Relaxed surfaces of CrSi2 (P6222)

Miller indices refer to the conventional cell with roughly a = 4.4 Å, c = 6.4 Å. A slab's termination, or an adsorbate's site, needn't be the most stable one. Unless it was free, the lattice is the bulk crystal's, which may come from another functional.

A (10-11) slab (12 Cr and 24 Si atoms), relaxed in r2SCAN with the first 15 atoms held:
36
Lattice="4.3651 0 0 2.1825 7.3593 0 0 0 26.7115" pbc="T T F"
Si 2.183 2.315 10.929
Cr 3.274 4.447 11.466
Si 3.277 6.901 11.465
Cr 4.365 1.67 12.007
Si 5.46 3.798 12.549
Cr 5.456 6.252 12.547
Si 2.183 1.025 13.085
Si 3.27 3.153 13.627
Si 3.27 5.604 13.63
Si 4.365 0.373 14.172
Cr 1.091 2.505 14.71
Si 5.46 4.959 14.708
Cr 4.365 7.087 15.25
Si 3.277 1.857 15.792
Cr 3.274 4.311 15.791
Si 1.081 2.125 7.123
Si 3.3 7.098 7.129
Si 4.461 4.364 7.679
Si 3.255 1.444 8.093
Cr 5.453 6.459 8.29
Cr 2.222 3.619 8.751
Si 3.262 5.787 9.25
Cr 1.09 0.88 9.375
Si 4.343 2.975 9.758
Si 3.262 0.21 10.381
Si 5.437 5.106 10.353
Si 2.18 6.404 16.345
Si 1.08 1.165 16.838
Si 5.422 3.625 16.893
Si 4.358 5.772 17.524
Cr 3.265 0.536 17.889
Si 3.261 2.949 18.097
Cr 2.199 5.096 18.447
Cr 1.05 2.254 18.889
Si 3.131 7.237 19.077
Si 4.482 4.419 19.549

A (21-32) slab (24 Cr and 48 Si atoms), relaxed in r2SCAN with the first 27 atoms held:
72
Lattice="7.6762 0 0 -2.7117 10.4275 0 0 0 24.4787" pbc="T T F"
Cr -0.36 6.11 10.397
Si 5.587 7.851 10.398
Si 7.186 0.231 10.617
Si 0.879 8.26 10.828
Si -0.852 9.995 10.83
Si 0.751 2.386 11.045
Cr 3.103 1.721 11.265
Si 2.124 10.411 11.268
Cr 1.992 4.533 11.482
Cr 6.075 2.133 11.699
Si 4.346 3.874 11.699
Si 3.233 6.681 11.918
Si -0.362 4.282 12.129
Si 5.583 6.017 12.132
Si 4.474 8.836 12.347
Si 0.883 6.433 12.57
Cr -0.85 8.171 12.566
Cr 0.751 0.556 12.783
Cr 2.122 8.583 13
Si 0.393 10.324 13.001
Si 1.992 2.703 13.22
Si 6.073 0.305 13.431
Si 4.342 2.04 13.434
Si 3.233 4.859 13.649
Si -0.358 2.456 13.872
Cr 5.585 4.193 13.868
Cr 4.474 7.006 14.085
Si -0.577 3.755 7.173
Si 3.512 1.623 7.339
Cr 1.787 3.335 7.526
Si 3.132 5.331 7.652
Cr 0.724 5.962 7.741
Cr 4.755 3.633 7.885
Si 1.932 8.113 7.994
Si 6.054 5.761 8.154
Si 4.325 7.745 8.158
Si 3.253 10.293 8.419
Si -0.413 8.005 8.547
Cr -2.155 9.678 8.779
Si 1.798 1.352 8.942
Cr -0.503 2.078 8.929
Cr 0.918 10.086 9.079
Si 4.814 1.768 9.422
Si 0.702 4.214 9.381
Si 3.052 3.516 9.541
Si 2.008 6.353 9.702
Cr 4.367 5.736 9.929
Si 6.039 3.951 9.954
Cr 3.223 8.502 10.227
Cr 0.894 4.613 14.263
Si -0.845 6.341 14.349
Si -1.952 9.1 14.564
Si 2.162 6.762 14.696
Si 0.427 8.483 14.708
Si 2.003 0.86 15.016
Cr 4.36 0.183 15.094
Si 3.357 8.907 15.227
Cr 3.198 2.993 15.395
Cr 7.285 0.643 15.582
Si 5.49 2.378 15.689
Si 4.485 5.13 15.879
Si 0.838 2.739 16.051
Si -0.632 4.636 16.261
Cr 0.506 6.718 16.342
Si -1.867 7.272 16.402
Si 2.116 4.925 16.476
Cr -0.652 9.412 16.592
Cr 3.408 7.11 16.762
Si 1.601 8.799 17.027
Si 3.32 1.121 17.148
Si 5.59 0.504 17.324
Si 4.74 9.235 17.269

A (21-32) slab (24 Cr and 48 Si atoms), relaxed in r2SCAN with the first 28 atoms held:
72
Lattice="7.6762 0 0 -2.7117 10.4275 0 0 0 24.691" pbc="T T F"
Cr 3.233 8.511 10.395
Cr -0.36 6.11 10.612
Si 5.587 7.851 10.613
Si 7.186 0.231 10.832
Si 0.879 8.26 11.042
Si -0.852 9.995 11.045
Si 0.751 2.386 11.26
Cr 3.103 1.721 11.48
Si 2.124 10.411 11.483
Cr 1.992 4.533 11.697
Cr 6.075 2.133 11.914
Si 4.346 3.874 11.914
Si 3.233 6.681 12.133
Si -0.362 4.282 12.344
Si 5.583 6.017 12.347
Si 4.474 8.836 12.562
Si 0.883 6.433 12.785
Cr -0.85 8.171 12.781
Cr 0.751 0.556 12.998
Cr 2.122 8.583 13.215
Si 0.393 10.324 13.216
Si 1.992 2.703 13.435
Si 6.073 0.305 13.646
Si 4.342 2.04 13.649
Si 3.233 4.859 13.863
Si -0.358 2.456 14.086
Cr 5.585 4.193 14.083
Cr 4.474 7.006 14.3
Si 0.955 0.974 7.261
Si -0.588 3.792 7.364
Si 3.587 1.576 7.561
Cr 1.748 3.19 7.716
Si 3.056 5.245 7.842
Cr 0.703 5.957 7.938
Cr 4.751 3.61 8.086
Si 1.969 8.09 8.168
Si 6.013 5.778 8.338
Si 4.368 7.778 8.319
Si 3.258 10.307 8.638
Si -0.404 8.016 8.738
Cr -2.132 9.731 8.947
Cr -0.496 2.091 9.151
Cr 0.953 10.084 9.264
Si 1.91 1.383 9.358
Si 0.7 4.207 9.567
Si 4.836 1.781 9.668
Si 3.07 3.543 9.753
Si 2.002 6.355 9.891
Cr 4.357 5.728 10.139
Si 6.044 3.969 10.168
Cr 0.893 4.6 14.481
Si -0.848 6.352 14.564
Si -1.958 9.086 14.785
Si 2.163 6.765 14.924
Si 0.423 8.477 14.913
Si 1.957 0.857 15.157
Cr 4.338 0.199 15.315
Si 3.348 8.942 15.453
Cr 3.186 2.993 15.635
Cr 7.333 0.619 15.765
Si 5.493 2.26 15.91
Si 4.483 5.118 16.107
Si 0.822 2.729 16.247
Si -0.672 4.64 16.424
Cr 0.481 6.706 16.564
Si -1.871 7.291 16.645
Si 2.12 4.954 16.722
Cr -0.612 9.436 16.804
Cr 3.404 7.136 16.967
Si 3.122 1.161 17.233
Si 1.63 8.728 17.201
Si 4.701 9.236 17.463

A (10-12) slab (15 Cr and 30 Si atoms), relaxed in r2SCAN:
45
Lattice="4.3651 0 0 0 9.8505 0 0 0 26.3984" pbc="T T F"
Si 3.228 0.969 7.223
Si 0.05 3.775 7.603
Si 3.311 6.521 7.963
Cr 1.079 0.129 8.058
Cr 2.193 2.775 8.455
Si 3.293 8.85 8.619
Cr 1.083 5.563 8.87
Si 4.364 1.863 9.14
Si 1.104 7.858 9.302
Si 3.262 4.619 9.515
Si 2.218 0.799 9.992
Si 1.069 3.652 10.388
Cr 3.292 6.891 10.427
Cr 0.006 9.677 10.78
Cr 3.272 2.618 11.2
Si 1.081 5.954 11.194
Si 2.142 8.685 11.496
Si 1.09 1.653 11.983
Si 3.276 4.927 11.968
Si 4.349 7.735 12.408
Si 3.255 0.651 12.782
Cr 1.091 3.953 12.816
Cr 2.184 6.746 13.199
Si 3.255 2.99 13.617
Cr 1.091 9.538 13.582
Si 4.349 5.757 13.991
Si 1.09 1.988 14.416
Si 3.276 8.564 14.431
Si 2.142 4.807 14.903
Cr 3.272 1.023 15.198
Si 1.081 7.538 15.204
Cr 0.006 3.815 15.618
Cr 3.292 6.6 15.971
Si 1.069 9.84 16.01
Si 2.218 2.842 16.406
Si 3.262 8.872 16.883
Si 1.104 5.633 17.097
Si 4.364 1.778 17.259
Cr 1.083 7.929 17.529
Si 3.293 4.642 17.779
Cr 2.193 0.866 17.943
Cr 1.079 3.512 18.34
Si 3.311 6.97 18.435
Si 0.05 9.717 18.795
Si 3.228 2.672 19.175

A (10-11) slab (12 Cr and 24 Si atoms), relaxed in r2SCAN:
36
Lattice="4.3651 0 0 2.1825 7.3593 0 0 0 27.2571" pbc="T T F"
Si 3.278 6.675 7.195
Si 4.453 4.278 7.684
Si 3.137 1.517 8.176
Cr 5.449 6.482 8.26
Cr 2.214 3.642 8.777
Si 3.28 5.722 9.337
Cr 1.089 0.851 9.353
Si 4.367 2.956 9.754
Si 3.264 0.223 10.385
Si 5.443 5.104 10.365
Si 2.188 2.339 10.918
Cr 3.285 4.45 11.47
Si 3.278 6.921 11.458
Cr 4.367 1.678 12.022
Si 5.464 3.803 12.544
Cr 5.461 6.251 12.542
Si 2.186 1.03 13.084
Si 3.273 3.153 13.63
Si 3.273 5.604 13.627
Si 4.368 0.368 14.173
Cr 1.096 2.506 14.715
Si 5.464 4.955 14.713
Cr 4.367 7.08 15.235
Si 3.278 1.836 15.799
Cr 3.285 4.308 15.787
Si 2.188 6.418 16.34
Si 1.082 1.176 16.871
Si 5.443 3.654 16.892
Si 4.367 5.802 17.505
Cr 3.272 0.548 17.903
Si 3.281 3.036 17.92
Cr 2.214 5.116 18.482
Cr 1.085 2.274 18.996
Si 3.136 7.241 19.081
Si 4.455 4.477 19.575
Si 3.28 2.077 20.058

A (22-41) slab (30 Cr and 60 Si atoms), relaxed in r2SCAN with the first 36 atoms held:
90
Lattice="7.5606 0 0 3.7803 12.8156 0 0 0 24.6782" pbc="T T F"
Cr 3.78 5.479 10.366
Si 6.304 5.479 10.366
Si 8.817 5.479 10.366
Cr 1.89 1.145 10.724
Si 4.408 1.144 10.728
Si 6.932 1.145 10.721
Si 3.152 3.218 11.086
Cr 5.67 3.219 11.083
Si 8.189 3.219 11.08
Cr 3.78 11.701 11.441
Si 6.304 11.701 11.441
Si 8.817 11.701 11.441
Si 4.408 7.366 11.803
Si 6.932 7.367 11.796
Cr 9.451 7.367 11.8
Si 3.152 9.44 12.162
Cr 5.67 9.441 12.158
Si 8.189 9.441 12.155
Si 2.524 5.107 12.517
Si 5.036 5.107 12.517
Cr 7.561 5.107 12.517
Si 0.628 0.772 12.878
Si 3.152 0.774 12.872
Cr 5.67 0.773 12.875
Cr 1.89 2.847 13.234
Si 4.408 2.848 13.23
Si 6.932 2.846 13.237
Si 5.036 11.329 13.592
Cr 7.561 11.329 13.592
Si 10.085 11.329 13.592
Si 3.152 6.996 13.947
Cr 5.67 6.995 13.95
Si 8.189 6.994 13.954
Si 4.408 9.07 14.306
Si 6.932 9.068 14.312
Cr 9.451 9.069 14.309
Si 6.326 12.235 6.994
Si 8.79 12.711 7.078
Cr 3.76 12.446 7.268
Si 4.324 8.121 7.515
Si 6.883 8.1 7.487
Cr 9.413 8.149 7.659
Si 3.132 10.206 7.713
Si 8.115 10.205 7.818
Cr 5.626 10.148 7.952
Si 2.446 5.766 8.109
Si 5.234 5.913 8.08
Cr 7.584 5.937 8.338
Si 3.185 1.507 8.505
Si 0.586 1.581 8.458
Cr 5.68 1.543 8.674
Si 6.967 3.629 8.807
Si 4.361 3.591 8.859
Cr 1.89 3.581 8.995
Si 10.069 12.043 9.246
Si 5.029 12.142 9.255
Cr 7.548 12.074 9.306
Si 3.128 7.705 9.617
Cr 5.651 7.748 9.693
Si 8.182 7.768 9.683
Si 4.358 9.838 9.959
Si 6.91 9.82 10.008
Cr 9.432 9.828 10.033
Si 8.829 4.727 14.66
Cr 3.826 4.763 14.698
Si 6.33 4.762 14.696
Cr 1.904 0.406 14.993
Si 4.406 0.388 15.042
Si 6.927 0.413 15.014
Cr 5.681 2.489 15.334
Si 8.209 2.461 15.346
Si 3.164 2.521 15.413
Cr 3.775 10.968 15.716
Si 8.916 10.898 15.876
Si 6.204 10.963 15.875
Cr 9.433 6.64 16.016
Si 6.948 6.592 16.241
Si 4.344 6.653 16.166
Cr 5.65 8.655 16.301
Si 3.101 8.735 16.502
Si 8.117 8.653 16.486
Cr 7.612 4.297 16.696
Si 2.468 4.473 16.903
Cr 5.683 0.132 17.035
Si 5.263 4.325 16.956
Si 0.665 0.021 17.161
Si 3.209 0.065 17.206
Cr 1.908 2.103 17.374
Si 4.389 2.131 17.512
Si 6.942 2.129 17.522

A (10-15) slab (27 Cr and 54 Si atoms), relaxed in r2SCAN:
81
Lattice="4.3651 0 0 2.1825 19.9282 0 0 0 25.0612" pbc="T T F"
Si 5.336 19.808 7.197
Si 2.234 6.003 7.412
Si 3.316 11.944 7.502
Cr 3.182 18.85 7.732
Cr 4.411 4.958 7.925
Si 5.463 17.545 7.955
Cr 5.493 10.967 8.087
Si 2.16 3.699 8.155
Si 3.297 9.753 8.317
Si 3.228 16.454 8.313
Si 4.387 2.628 8.501
Si 1.12 8.581 8.731
Cr 5.468 15.304 8.884
Cr 2.141 1.378 8.964
Si 3.319 14.081 9.03
Cr 3.264 7.387 9.2
Si 4.322 0.282 9.27
Si 5.495 12.925 9.321
Si 1.094 6.26 9.524
Si 4.371 18.881 9.755
Si 3.236 5.011 9.974
Cr 3.309 11.636 9.972
Cr 2.175 17.701 10.18
Cr 1.091 3.802 10.404
Si 5.465 10.44 10.36
Si 4.339 16.51 10.53
Si 3.285 2.623 10.722
Si 3.29 9.26 10.72
Si 2.207 15.267 10.939
Si 1.083 1.417 11.137
Cr 1.106 8.057 11.176
Cr 4.379 14.087 11.315
Cr 3.269 0.225 11.514
Si 3.273 6.88 11.575
Si 2.163 12.894 11.648
Si 1.097 5.675 11.934
Si 3.271 18.951 11.936
Si 4.364 11.7 12.133
Cr 3.275 4.467 12.349
Si 5.443 17.743 12.322
Cr 2.197 10.505 12.531
Si 1.078 3.268 12.739
Cr 3.275 16.544 12.712
Si 4.364 9.311 12.928
Si 3.271 2.06 13.125
Si 5.462 15.336 13.127
Si 2.163 8.117 13.413
Cr 1.087 0.858 13.548
Si 3.273 14.131 13.487
Cr 4.379 6.924 13.746
Cr 5.471 12.954 13.885
Si 5.449 19.594 13.924
Si 2.207 5.744 14.122
Si 3.29 11.751 14.341
Si 3.285 18.388 14.339
Si 4.339 4.5 14.531
Si 5.465 10.571 14.701
Cr 5.456 17.209 14.657
Cr 2.175 3.31 14.881
Cr 3.309 9.375 15.09
Si 3.236 16 15.088
Si 4.371 2.13 15.307
Si 5.459 14.751 15.537
Si 1.13 8.086 15.74
Si 2.139 0.801 15.791
Cr 3.264 13.624 15.861
Si 3.319 6.93 16.031
Cr 6.506 19.633 16.098
Cr 1.103 5.707 16.177
Si 5.485 12.43 16.33
Si 4.387 18.383 16.56
Si 3.228 4.557 16.748
Si 3.297 11.258 16.744
Si 2.16 17.312 16.906
Cr 1.128 10.043 16.974
Si 1.098 3.466 17.106
Cr 4.411 16.053 17.136
Cr 3.182 2.161 17.33
Si 3.316 9.066 17.559
Si 2.234 15.008 17.65
Si 0.971 1.203 17.864

A (21-33) slab (27 Cr and 54 Si atoms), relaxed in r2SCAN with the first 33 atoms held:
81
Lattice="7.6762 0 0 -1.2411 11.4821 0 0 0 25.1194" pbc="T T F"
Cr 1.601 6.396 10.492
Cr 3.953 8.31 10.492
Si 6.307 8.976 10.686
Si 1.603 3.908 10.883
Si 3.953 5.817 10.887
Cr 6.305 6.49 11.083
Si 1.599 1.416 11.283
Si 3.953 3.335 11.279
Si 6.303 4.003 11.479
Cr 3.953 0.842 11.674
Cr 0.36 10.411 11.674
Si 6.307 1.509 11.869
Si 0.362 7.923 12.065
Si 2.712 9.831 12.069
Cr 5.064 10.504 12.265
Si 0.358 5.431 12.465
Si 2.712 7.35 12.462
Si 5.062 8.017 12.662
Cr 0.36 2.943 12.856
Cr 2.712 4.857 12.856
Si 5.065 5.523 13.051
Si 0.362 0.455 13.247
Si 2.712 2.364 13.251
Cr 5.064 3.037 13.447
Si -0.883 9.445 13.647
Si 1.471 11.364 13.644
Si 5.062 0.55 13.844
Cr 6.795 6.957 14.038
Cr 1.471 8.871 14.038
Si 3.824 9.538 14.233
Si 6.797 4.47 14.429
Si 1.471 6.378 14.433
Cr 3.822 7.051 14.629
Si 1.209 8.487 7.26
Cr 1.282 6.041 7.731
Si 4.204 0.81 7.754
Si 6.469 2.755 7.77
Si 1.127 3.529 7.877
Cr 6.507 0.295 8.277
Si 1.084 1.016 8.264
Cr 2.933 9.912 8.252
Si 5.234 9.281 8.353
Si 3.004 7.45 8.473
Si 2.977 4.796 8.837
Si 5.321 6.575 8.808
Cr -0.112 9.959 8.787
Si -0.144 7.486 9
Cr 2.818 2.344 9.294
Si -0.156 4.979 9.35
Cr 5.251 4.269 9.425
Si 1.611 11.403 9.615
Si 5.203 1.837 9.674
Cr -0.082 2.466 9.964
Si 1.601 8.869 10.086
Si 3.986 10.836 10.117
Si 7.57 0 10.338
Si 1.443 3.891 14.795
Si 6.772 1.981 14.882
Si 3.764 4.605 15.067
Cr 1.408 1.391 15.177
Cr 5.532 10.953 15.178
Si 3.766 2.07 15.48
Si 5.538 8.46 15.527
Si 0.288 10.356 15.83
Cr 2.572 11.121 15.802
Si 5.537 5.957 16.071
Si 0.202 7.846 16.106
Si 2.558 8.628 16.239
Cr 5.496 3.495 16.343
Cr 0.192 5.412 16.31
Si 2.423 6.101 16.742
Si 5.532 1.061 16.791
Si 0.198 3.018 16.878
Cr 2.473 3.629 16.898
Si 0.082 0.218 17.324
Si 4.23 10.025 17.274
Si 2.368 1.204 17.391
Cr 4.301 7.483 17.399
Cr 6.424 9.313 17.427
Si 4.223 5.018 17.87
Si 6.625 6.961 17.969

A (0001) slab with CO added as an adsorbate (1 C, 18 Cr, 1 O and 36 Si atoms), relaxed in r2SCAN with the first 27 atoms held:
56
Lattice="0 7.5606 0 -6.5476 3.7803 0 0 0 24.8037" pbc="T T F"
Si -2.216 2.496 5.844
Si -6.514 5.065 5.844
Si -2.149 5.065 5.844
Si -4.398 6.276 5.844
Si -0.033 6.276 5.844
Si -4.332 8.845 5.844
Cr -4.365 3.78 6.058
Cr 0 3.78 6.058
Cr -2.183 7.561 6.058
Si -1.06 0.641 7.992
Cr -3.274 1.89 8.021
Si -1.123 3.139 7.992
Si -3.242 4.422 7.992
Cr -5.456 5.67 8.021
Cr -1.091 5.67 8.021
Si -3.305 6.919 7.992
Si -5.425 8.202 7.992
Si -5.488 10.7 7.992
Cr -1.091 1.89 10.108
Si -3.271 3.157 10.098
Si -5.459 4.404 10.098
Si -1.094 4.404 10.098
Cr -3.274 5.67 10.108
Si -5.454 6.937 10.098
Si -1.089 6.937 10.098
Si -3.276 8.184 10.098
Cr -5.456 9.451 10.108
Si -0.005 1.254 12.206
Si -2.177 2.526 12.206
Cr -4.365 3.78 12.2
Si -2.188 5.034 12.205
Si -4.366 6.307 12.206
Cr -6.547 7.562 12.195
Cr -2.183 7.559 12.195
Si -4.364 8.815 12.206
Si -6.543 10.087 12.205
Cr -3.257 1.888 14.29
Si -5.463 3.181 14.314
Si -1.094 3.175 14.317
Si -3.267 4.379 14.314
Cr -5.473 5.673 14.29
Cr -1.091 5.67 14.274
Si -3.278 6.962 14.311
Si -5.452 8.159 14.311
Si -1.089 8.165 14.317
Cr -1.091 1.89 16.349
Cr -3.277 5.672 16.257
Cr -5.453 9.45 16.257
Si -1.088 4.458 16.45
Si -1.095 6.882 16.449
Si -3.293 3.114 16.455
Si -5.436 4.445 16.454
Si -5.443 6.898 16.454
Si -3.287 8.223 16.454
C -1.086 1.884 18.207
O -1.082 1.88 19.362

A (0001) slab (18 Cr and 36 Si atoms), relaxed in HSE06+D4 with the first 27 atoms held:
54
Lattice="0 7.5606 0 -6.5476 3.7803 0 0 0 24.8037" pbc="T T F"
Si -2.216 2.496 5.844
Si -6.514 5.065 5.844
Si -2.149 5.065 5.844
Si -4.398 6.276 5.844
Si -0.033 6.276 5.844
Si -4.332 8.845 5.844
Cr -4.365 3.78 6.058
Cr 0 3.78 6.058
Cr -2.183 7.561 6.058
Si -1.06 0.641 7.992
Cr -3.274 1.89 8.021
Si -1.123 3.139 7.992
Si -3.242 4.422 7.992
Cr -5.456 5.67 8.021
Cr -1.091 5.67 8.021
Si -3.305 6.919 7.992
Si -5.425 8.202 7.992
Si -5.488 10.7 7.992
Cr -1.091 1.89 10.108
Si -3.271 3.157 10.098
Si -5.459 4.404 10.098
Si -1.094 4.404 10.098
Cr -3.274 5.67 10.108
Si -5.454 6.937 10.098
Si -1.089 6.937 10.098
Si -3.276 8.184 10.098
Cr -5.456 9.451 10.108
Si -0.003 1.257 12.166
Si -2.179 2.524 12.166
Cr -4.365 3.78 12.161
Cr 0 3.78 12.161
Si -2.186 5.037 12.166
Si -4.362 6.304 12.166
Cr -2.183 7.561 12.161
Si -4.368 8.817 12.166
Si -6.545 10.084 12.166
Cr -3.274 1.89 14.219
Si -5.457 3.185 14.234
Si -1.092 3.185 14.234
Si -3.273 4.376 14.234
Cr -5.456 5.67 14.219
Cr -1.091 5.67 14.219
Si -3.275 6.965 14.234
Si -5.455 8.156 14.234
Si -1.09 8.156 14.234
Cr -1.091 1.89 16.158
Cr -3.274 5.67 16.158
Cr -5.456 9.451 16.158
Si -3.279 3.097 16.349
Si -5.452 4.463 16.349
Si -1.086 4.463 16.349
Si -5.461 6.878 16.349
Si -1.096 6.878 16.349
Si -3.269 8.243 16.349
